Relaxed structures: P-3m1 Sb2Te(0001) on Cmcm NiB(010)

5 cells of Sb2Te(0001) on 9 of NiB(010), with [11-20] along [10-1]; the film is strained by +0.1% and −4.1% in the plane and +3.3% along its normal. The learned potential PET-MAD placed the film on the substrate, for up to three pairs of terminations. DFT then relaxed up to 6 Å on each side of the interface, with the rest of the substrate held and the rest of the film rigid, and the same atoms of each slab alone.

The interface (54 B, 54 Ni, 30 Sb and 15 Te atoms), relaxed in r2SCAN+rVV10:
153
Lattice="2.9079 2.959 0 -14.5397 11.836 0 0 0 40.32" pbc="T T F"
Ni 0.002 0.741 6.647
Ni -2.906 3.7 6.647
Ni 0.002 3.7 6.647
Ni -5.814 6.659 6.647
Ni -2.906 6.659 6.647
Ni -11.63 9.618 6.647
Ni -8.722 9.618 6.647
Ni -5.814 9.618 6.647
Ni -11.63 12.577 6.647
B -1.453 2.22 7.057
B 1.454 2.22 7.057
B -4.361 5.179 7.057
B -1.453 5.179 7.057
B -7.269 8.138 7.057
B -4.361 8.138 7.057
B -13.085 11.097 7.057
B -10.177 11.097 7.057
B -7.269 11.097 7.057
B -4.361 3.7 8.085
B -1.453 3.7 8.085
B 1.455 3.7 8.085
B -7.269 6.659 8.085
B -4.361 6.659 8.085
B -10.177 9.618 8.085
B -7.269 9.618 8.085
B -13.085 12.577 8.085
B -10.177 12.577 8.085
Ni -0.002 2.22 8.694
Ni -5.817 5.179 8.694
Ni -2.91 5.179 8.694
Ni -0.002 5.179 8.694
Ni -8.725 8.138 8.694
Ni -5.817 8.138 8.694
Ni -11.633 11.097 8.694
Ni -8.725 11.097 8.694
Ni -11.633 14.056 8.694
Ni -4.364 3.699 10.182
Ni -1.456 3.699 10.182
Ni 1.452 3.699 10.182
Ni -7.272 6.658 10.182
Ni -4.364 6.658 10.182
Ni -10.18 9.617 10.182
Ni -7.272 9.617 10.182
Ni -13.088 12.576 10.182
Ni -10.18 12.576 10.182
B 0 2.219 10.744
B -5.816 5.178 10.744
B -2.908 5.178 10.744
B 0 5.178 10.744
B -8.724 8.137 10.744
B -5.816 8.137 10.744
B -11.632 11.096 10.744
B -8.724 11.096 10.744
B -11.632 14.055 10.744
B 0 0.744 11.743
B -2.908 3.696 11.742
B -0.003 3.699 11.746
B -5.818 6.658 11.736
B -2.908 6.658 11.733
B -11.636 9.613 11.739
B -8.723 9.615 11.743
B -5.819 9.62 11.744
B -11.634 12.574 11.731
Ni -1.458 2.221 12.327
Ni 1.455 2.228 12.32
Ni -4.358 5.178 12.315
Ni -1.454 5.175 12.322
Ni -7.27 8.139 12.324
Ni -4.367 8.139 12.315
Ni -13.09 11.092 12.316
Ni -10.18 11.085 12.317
Ni -7.271 11.096 12.324
Ni 0.006 0.761 13.806
Ni -2.908 3.687 13.815
Ni -0.005 3.703 13.826
Ni -5.818 6.654 13.794
Ni -2.906 6.663 13.786
Ni -11.648 9.604 13.804
Ni -8.717 9.606 13.816
Ni -5.821 9.633 13.818
Ni -11.637 12.56 13.781
B 1.468 2.223 14.408
B -4.369 5.17 14.389
B -1.465 5.173 14.425
B -7.263 8.147 14.436
B -4.357 8.15 14.39
B -13.087 11.091 14.393
B -10.199 11.082 14.404
B -7.275 11.089 14.435
B -1.465 2.225 14.452
B -4.347 6.661 15.343
B -4.376 3.701 15.386
B -1.46 3.697 15.432
B 1.442 3.705 15.402
B -7.274 6.664 15.39
B -10.177 9.605 15.39
B -7.273 9.62 15.432
B -13.054 12.57 15.389
B -10.217 12.562 15.383
Ni -11.602 14.052 15.849
Ni 0.034 2.194 15.912
Ni -5.818 5.197 15.903
Ni -2.951 5.195 15.877
Ni -8.719 8.14 15.943
Ni -5.768 8.115 15.886
Ni -11.661 11.069 15.89
Ni -8.77 11.096 15.905
Ni -0.045 5.204 15.955
Sb -4.454 6.728 17.914
Sb -9.555 12.201 18.111
Sb 0.608 1.574 18.267
Sb -0.368 5.613 18.413
Sb -8.591 8.078 18.428
Sb -11.456 13.87 19.635
Sb -5.095 4.421 19.738
Sb -6.139 8.564 19.789
Sb -10.237 9.898 19.9
Sb -0.974 3.283 20.006
Sb -2.595 4.983 22.223
Sb -7.785 10.271 22.193
Sb 1.492 3.783 22.265
Sb -6.664 6.164 22.289
Sb -11.895 11.483 22.278
Sb 0.936 1.407 23.825
Sb -3.135 2.591 23.825
Sb -4.298 6.734 23.825
Sb -8.369 7.917 23.825
Sb -9.532 12.06 23.825
Te -0.863 3.204 26.507
Te -4.934 4.387 26.507
Te -6.097 8.53 26.507
Te -10.168 9.713 26.507
Te -11.331 13.856 26.507
Sb 1.483 3.791 28.238
Sb -2.588 4.975 28.238
Sb -6.659 6.159 28.238
Sb -7.823 10.301 28.238
Sb -11.894 11.485 28.238
Te 0.953 1.402 30.201
Te -3.119 2.586 30.201
Te -4.282 6.729 30.201
Te -8.353 7.912 30.201
Te -9.516 12.055 30.201
Sb -0.741 3.159 32.204
Sb -4.812 4.343 32.204
Sb -5.976 8.485 32.204
Sb -10.047 9.669 32.204
Sb -11.21 13.811 32.204
Te 1.608 3.743 33.919
Te -2.463 4.927 33.919
Te -6.534 6.11 33.919
Te -7.697 10.253 33.919
Te -11.768 11.437 33.919

The strained slab of P-3m1 Sb2Te(0001) alone (30 Sb and 15 Te atoms), relaxed in r2SCAN+rVV10:
45
Lattice="2.9079 2.959 0 -14.5397 11.836 0 0 0 28.8" pbc="T T F"
Sb 0.726 1.508 6.56
Sb -0.437 5.65 6.56
Sb -4.508 6.834 6.56
Sb -8.579 8.017 6.56
Sb -9.742 12.16 6.56
Sb -0.996 3.277 8.11
Sb -5.067 4.461 8.11
Sb -6.23 8.603 8.11
Sb -10.302 9.787 8.11
Sb -11.465 13.93 8.11
Sb 1.425 3.811 10.54
Sb -2.646 4.994 10.54
Sb -6.717 6.178 10.54
Sb -7.88 10.32 10.54
Sb -11.951 11.504 10.54
Sb 0.869 1.437 12.087
Sb -3.202 2.62 12.087
Sb -4.365 6.763 12.087
Sb -8.436 7.946 12.087
Sb -9.599 12.089 12.087
Te -0.93 3.233 14.769
Te -5.001 4.417 14.769
Te -6.164 8.559 14.769
Te -10.235 9.743 14.769
Te -11.399 13.885 14.769
Sb 1.416 3.821 16.5
Sb -2.655 5.004 16.5
Sb -6.726 6.188 16.5
Sb -7.89 10.331 16.5
Sb -11.961 11.514 16.5
Te 0.885 1.432 18.463
Te -3.186 2.615 18.463
Te -4.349 6.758 18.463
Te -8.42 7.941 18.463
Te -9.583 12.084 18.463
Sb -0.808 3.188 20.466
Sb -4.88 4.372 20.466
Sb -6.043 8.514 20.466
Sb -10.114 9.698 20.466
Sb -11.277 13.841 20.466
Te 1.541 3.773 22.181
Te -2.53 4.956 22.181
Te -6.601 6.14 22.181
Te -7.764 10.282 22.181
Te -11.836 11.466 22.181

The interface (54 B, 54 Ni, 30 Sb and 15 Te atoms), relaxed in r2SCAN+rVV10:
153
Lattice="2.9079 2.959 0 -14.5397 11.836 0 0 0 40.32" pbc="T T F"
Ni 0.002 0.741 6.534
Ni -2.906 3.7 6.534
Ni 0.002 3.7 6.534
Ni -5.814 6.659 6.534
Ni -2.906 6.659 6.534
Ni -11.63 9.618 6.534
Ni -8.722 9.618 6.534
Ni -5.814 9.618 6.534
Ni -11.63 12.577 6.534
B -1.453 2.22 6.944
B 1.454 2.22 6.944
B -4.361 5.179 6.944
B -1.453 5.179 6.944
B -7.269 8.138 6.944
B -4.361 8.138 6.944
B -13.085 11.097 6.944
B -10.177 11.097 6.944
B -7.269 11.097 6.944
B -4.361 3.7 7.973
B -1.453 3.7 7.973
B 1.455 3.7 7.973
B -7.269 6.659 7.973
B -4.361 6.659 7.973
B -10.177 9.618 7.973
B -7.269 9.618 7.973
B -13.085 12.577 7.973
B -10.177 12.577 7.973
Ni -0.002 2.22 8.581
Ni -5.817 5.179 8.581
Ni -2.91 5.179 8.581
Ni -0.002 5.179 8.581
Ni -8.725 8.138 8.581
Ni -5.817 8.138 8.581
Ni -11.633 11.097 8.581
Ni -8.725 11.097 8.581
Ni -11.633 14.056 8.581
Ni -4.364 3.699 10.069
Ni -1.456 3.699 10.069
Ni 1.452 3.699 10.069
Ni -7.272 6.658 10.069
Ni -4.364 6.658 10.069
Ni -10.18 9.617 10.069
Ni -7.272 9.617 10.069
Ni -13.088 12.576 10.069
Ni -10.18 12.576 10.069
B 0 2.219 10.631
B -5.816 5.178 10.631
B -2.908 5.178 10.631
B 0 5.178 10.631
B -8.724 8.137 10.631
B -5.816 8.137 10.631
B -11.632 11.096 10.631
B -8.724 11.096 10.631
B -11.632 14.055 10.631
B -0.001 0.74 11.63
B -2.91 3.7 11.625
B -0.002 3.695 11.625
B -5.816 6.659 11.631
B -2.908 6.66 11.625
B -11.633 9.62 11.625
B -8.725 9.616 11.626
B -5.817 9.614 11.626
B -11.631 12.575 11.63
Ni -1.461 2.212 12.204
Ni 1.455 2.213 12.209
Ni -4.361 5.187 12.206
Ni -1.453 5.18 12.204
Ni -7.273 8.131 12.206
Ni -4.36 8.138 12.209
Ni -13.085 11.1 12.209
Ni -10.173 11.101 12.207
Ni -7.272 11.095 12.204
Ni -0.01 0.75 13.697
Ni -2.91 3.708 13.685
Ni -0.01 3.681 13.685
Ni -5.816 6.665 13.698
Ni -2.897 6.66 13.691
Ni -11.622 9.625 13.691
Ni -8.727 9.614 13.69
Ni -5.825 9.608 13.69
Ni -11.622 12.567 13.697
B -1.472 2.208 14.304
B 1.447 2.215 14.313
B -4.355 5.191 14.303
B -1.459 5.18 14.294
B -7.282 8.124 14.31
B -4.355 8.139 14.316
B -13.074 11.101 14.309
B -10.161 11.108 14.316
B -7.272 11.093 14.29
B -4.365 3.711 15.272
B -1.459 3.689 15.272
B 1.422 3.688 15.284
B -7.306 6.652 15.284
B -4.323 6.669 15.281
B -10.182 9.626 15.275
B -7.271 9.6 15.271
B -13.091 12.578 15.282
B -10.138 12.586 15.289
Ni -0.02 2.204 15.811
Ni -5.789 5.222 15.792
Ni -2.908 5.177 15.804
Ni -0.026 5.173 15.764
Ni -8.747 8.13 15.796
Ni -5.826 8.104 15.795
Ni -11.617 11.13 15.813
Ni -8.695 11.084 15.795
Ni -11.623 14.049 15.752
Te -5.899 6.739 18.089
Te -7.156 10.877 18.104
Te -0.631 1.432 18.2
Te -1.858 5.488 18.153
Te -11.208 12.045 18.203
Sb -3.597 7.223 19.918
Sb -7.62 8.469 19.939
Sb 1.632 1.89 19.997
Sb -2.292 3.206 19.966
Sb -11.659 9.701 19.962
Te -5.301 9.058 21.934
Te -0.062 3.723 21.971
Te -4.127 4.933 21.967
Te -9.356 10.219 21.966
Te -13.399 11.436 21.994
Sb -0.568 1.333 23.973
Sb -1.731 5.476 23.973
Sb -5.802 6.659 23.973
Sb -6.965 10.802 23.973
Sb -11.037 11.986 23.973
Te 1.774 1.923 25.705
Te -2.297 3.107 25.705
Te -3.461 7.249 25.705
Te -7.532 8.433 25.705
Te -11.603 9.616 25.705
Sb -0.024 3.72 28.386
Sb -4.095 4.904 28.386
Sb -5.258 9.047 28.386
Sb -9.329 10.23 28.386
Sb -13.401 11.414 28.386
Sb -0.573 1.343 29.938
Sb -1.737 5.486 29.938
Sb -5.808 6.669 29.938
Sb -6.971 10.812 29.938
Sb -11.042 11.995 29.938
Sb 1.804 1.912 32.303
Sb -2.267 3.096 32.303
Sb -3.43 7.238 32.303
Sb -7.502 8.422 32.303
Sb -11.573 9.606 32.303
Sb 0.09 3.675 33.858
Sb -3.981 4.859 33.858
Sb -5.144 9.002 33.858
Sb -9.216 10.185 33.858
Sb -13.287 11.369 33.858

The strained slab of P-3m1 Sb2Te(0001) alone (30 Sb and 15 Te atoms), relaxed in r2SCAN+rVV10:
45
Lattice="2.9079 2.959 0 -14.5397 11.836 0 0 0 28.8" pbc="T T F"
Te -0.699 1.398 6.597
Te -1.862 5.54 6.597
Te -5.934 6.724 6.598
Te -7.097 10.867 6.598
Te -11.168 12.051 6.597
Sb 1.664 1.971 8.307
Sb -2.407 3.154 8.307
Sb -3.57 7.296 8.307
Sb -7.642 8.48 8.307
Sb -11.713 9.665 8.307
Te -0.044 3.737 10.307
Te -4.115 4.921 10.307
Te -5.277 9.063 10.307
Te -9.349 10.247 10.307
Te -13.42 11.431 10.307
Sb -0.562 1.34 12.301
Sb -1.725 5.483 12.301
Sb -5.796 6.666 12.301
Sb -6.959 10.809 12.301
Sb -11.03 11.993 12.301
Te 1.78 1.93 14.032
Te -2.291 3.114 14.032
Te -3.454 7.256 14.032
Te -7.525 8.44 14.032
Te -11.597 9.623 14.032
Sb -0.018 3.728 16.713
Sb -4.089 4.911 16.713
Sb -5.252 9.054 16.713
Sb -9.323 10.237 16.713
Sb -13.395 11.421 16.713
Sb -0.567 1.35 18.265
Sb -1.73 5.493 18.265
Sb -5.801 6.676 18.265
Sb -6.964 10.819 18.265
Sb -11.036 12.002 18.265
Sb 1.81 1.919 20.631
Sb -2.261 3.103 20.631
Sb -3.424 7.245 20.631
Sb -7.495 8.429 20.631
Sb -11.567 9.613 20.631
Sb 0.096 3.683 22.185
Sb -3.975 4.866 22.185
Sb -5.138 9.009 22.185
Sb -9.209 10.192 22.185
Sb -13.28 11.376 22.185
